Relaxed structures: P4/mmm MnAl(001) on Pnma TiB(001)

5 cells of MnAl(001) on 2 of TiB(001), with [2-10] along [010]; the film is strained by −2.2% and −2.3% in the plane and +2.5% along its normal. The learned potential PET-MAD placed the film on the substrate, for up to three pairs of terminations. DFT then relaxed up to 6 Å on each side of the interface, with the rest of the substrate held and the rest of the film rigid, and the same atoms of each slab alone.

The interface (20 Al, 24 B, 20 Mn and 24 Ti atoms), relaxed in r2SCAN+rVV10:
88
Lattice="6.0944 0 0 0 6.1006 0 0 0 40.32" pbc="T T F"
Ti 2.283 4.271 6.897
Ti 5.33 4.271 6.897
B 0.761 5.835 7.175
B 3.808 5.835 7.175
B 2.284 0.202 7.85
B 5.332 0.202 7.85
Ti 0.761 1.95 8.008
Ti 3.808 1.95 8.008
Ti 0.76 4.994 9.224
Ti 3.807 4.994 9.224
B 2.284 3.222 9.269
B 5.331 3.222 9.269
B 0.761 2.857 10.178
B 3.808 2.857 10.178
Ti 2.285 1.078 10.289
Ti 5.332 1.078 10.289
Ti 2.286 4.133 11.454
Ti 5.333 4.133 11.454
B 0.762 5.918 11.561
B 3.81 5.918 11.561
B 2.285 0.184 12.461
B 5.333 0.184 12.461
Ti 0.762 1.967 12.562
Ti 3.809 1.967 12.562
Ti 0.762 5.018 13.725
Ti 3.809 5.018 13.725
B 2.285 3.234 13.827
B 5.333 3.234 13.827
B 0.763 2.869 14.732
B 3.808 2.868 14.732
Ti 2.284 1.089 14.84
Ti 5.335 1.084 14.839
Ti 2.289 4.137 16.009
Ti 5.33 4.141 16.003
B 0.763 5.918 16.099
B 3.809 5.918 16.11
B 2.287 0.181 17.004
B 5.332 0.174 16.998
Ti 0.75 1.98 17.086
Ti 3.825 1.974 17.115
Ti 0.767 5.004 18.281
Ti 3.78 5.018 18.294
B 2.289 3.24 18.356
B 5.334 3.257 18.407
B 0.764 2.889 19.206
Ti 5.419 1.038 19.303
Ti 2.226 1.153 19.29
B 3.833 2.845 19.259
Mn 5.083 4.486 20.618
Mn 2.399 3.62 20.674
Mn 1.231 5.946 21.119
Mn 3.813 1.128 21.166
Mn 0.213 2.245 21.239
Al 3.165 5.291 22.795
Al 5.586 0.411 22.875
Al 1.994 1.679 22.873
Al 4.401 2.937 22.862
Al 0.743 4.109 22.872
Mn 3.783 1.05 24.64
Mn 0.143 2.286 24.653
Mn 2.584 3.507 24.709
Mn 4.989 4.715 24.71
Mn 1.343 5.922 24.66
Al 5.616 0.447 26.489
Al 1.96 1.667 26.489
Al 4.397 2.887 26.489
Al 0.741 4.107 26.489
Al 3.178 5.327 26.489
Mn 3.788 1.057 28.294
Mn 0.131 2.277 28.294
Mn 2.569 3.497 28.294
Mn 5.007 4.717 28.294
Mn 1.35 5.937 28.294
Al 5.616 0.447 30.098
Al 1.96 1.667 30.098
Al 4.397 2.887 30.098
Al 0.741 4.107 30.098
Al 3.178 5.327 30.098
Mn 3.788 1.057 31.902
Mn 0.131 2.277 31.902
Mn 2.569 3.497 31.902
Mn 5.007 4.717 31.902
Mn 1.35 5.937 31.902
Al 5.616 0.447 33.706
Al 1.96 1.667 33.706
Al 4.397 2.887 33.706
Al 0.741 4.107 33.706
Al 3.178 5.327 33.706

The strained slab of P4/mmm MnAl(001) alone (20 Al and 20 Mn atoms), relaxed in r2SCAN+rVV10:
40
Lattice="6.0944 0 0 0 6.1006 0 0 0 25.92" pbc="T T F"
Mn 3.59 1.029 6.645
Mn 6.027 2.249 6.645
Mn 2.371 3.469 6.645
Mn 4.809 4.69 6.645
Mn 1.152 5.91 6.645
Al 5.418 0.419 8.45
Al 1.761 1.639 8.45
Al 4.199 2.859 8.45
Al 0.542 4.079 8.45
Al 2.98 5.3 8.45
Mn 3.59 1.029 10.254
Mn 6.027 2.249 10.254
Mn 2.371 3.469 10.254
Mn 4.809 4.69 10.254
Mn 1.152 5.91 10.254
Al 5.418 0.419 12.058
Al 1.761 1.639 12.058
Al 4.199 2.859 12.058
Al 0.542 4.079 12.058
Al 2.98 5.3 12.058
Mn 3.59 1.029 13.862
Mn 6.027 2.249 13.862
Mn 2.371 3.469 13.862
Mn 4.809 4.69 13.862
Mn 1.152 5.91 13.862
Al 5.418 0.419 15.666
Al 1.761 1.639 15.666
Al 4.199 2.859 15.666
Al 0.542 4.079 15.666
Al 2.98 5.3 15.666
Mn 3.59 1.029 17.471
Mn 6.027 2.249 17.471
Mn 2.371 3.469 17.471
Mn 4.809 4.69 17.471
Mn 1.152 5.91 17.471
Al 5.418 0.419 19.275
Al 1.761 1.639 19.275
Al 4.199 2.859 19.275
Al 0.542 4.079 19.275
Al 2.98 5.3 19.275

The interface (20 Al, 24 B, 20 Mn and 24 Ti atoms), relaxed in r2SCAN+rVV10:
88
Lattice="6.0944 0 0 0 6.1006 0 0 0 40.32" pbc="T T F"
Ti 2.284 1.151 6.821
Ti 5.332 1.151 6.821
B 0.76 2.709 6.953
B 3.807 2.709 6.953
Ti 2.285 4.114 7.81
Ti 5.332 4.114 7.81
B 0.761 5.915 8.067
B 3.808 5.915 8.067
B 2.284 0.15 8.921
B 5.332 0.15 8.921
Ti 0.76 1.946 9.085
Ti 3.808 1.946 9.085
Ti 0.761 4.99 10.191
Ti 3.808 4.99 10.191
B 2.284 3.22 10.322
B 5.332 3.22 10.322
B 0.76 2.865 11.228
B 3.808 2.865 11.228
Ti 2.285 1.068 11.331
Ti 5.332 1.068 11.331
Ti 2.285 4.133 12.476
Ti 5.333 4.133 12.476
B 0.762 5.917 12.577
B 3.809 5.917 12.577
B 2.285 0.184 13.488
B 5.333 0.184 13.488
Ti 0.762 1.967 13.589
Ti 3.809 1.967 13.589
Ti 0.762 5.015 14.754
Ti 3.809 5.015 14.754
B 2.286 3.234 14.857
B 5.333 3.231 14.854
B 0.762 2.862 15.759
B 3.809 2.863 15.76
Ti 2.286 1.091 15.855
Ti 5.332 1.091 15.855
Ti 2.291 4.104 17.038
Ti 5.329 4.107 17.034
B 0.761 5.916 17.088
B 3.813 5.92 17.111
B 2.287 0.165 17.969
B 5.335 0.167 17.984
Ti 0.775 1.949 18.2
Ti 3.775 1.935 18.217
B 5.309 3.227 19.239
Ti 0.798 5.046 19.239
Ti 3.838 5.012 19.287
B 2.267 3.247 19.509
Mn 5.439 0.885 20.258
Mn 2.101 1.053 20.304
Mn 3.94 2.736 20.83
Mn 0.464 3.233 20.882
Mn 2.523 4.679 21.172
Al 3.411 0.576 22.501
Al 0.822 5.579 22.517
Al 4.596 4.29 22.608
Al 5.727 1.816 22.721
Al 2.142 2.886 22.753
Mn 0.294 3.653 24.414
Mn 2.732 4.884 24.376
Mn 5.179 6.067 24.448
Mn 1.498 1.166 24.518
Mn 3.941 2.384 24.473
Al 3.338 0.578 26.256
Al 5.776 1.798 26.256
Al 2.119 3.018 26.256
Al 4.557 4.238 26.256
Al 0.9 5.458 26.256
Mn 1.51 1.188 28.06
Mn 3.948 2.408 28.06
Mn 0.291 3.628 28.06
Mn 2.729 4.848 28.06
Mn 5.167 6.068 28.06
Al 3.338 0.578 29.864
Al 5.776 1.798 29.864
Al 2.119 3.018 29.864
Al 4.557 4.238 29.864
Al 0.9 5.458 29.864
Mn 1.51 1.188 31.669
Mn 3.948 2.408 31.669
Mn 0.291 3.628 31.669
Mn 2.729 4.848 31.669
Mn 5.167 6.068 31.669
Al 3.338 0.578 33.473
Al 5.776 1.798 33.473
Al 2.119 3.018 33.473
Al 4.557 4.238 33.473
Al 0.9 5.458 33.473
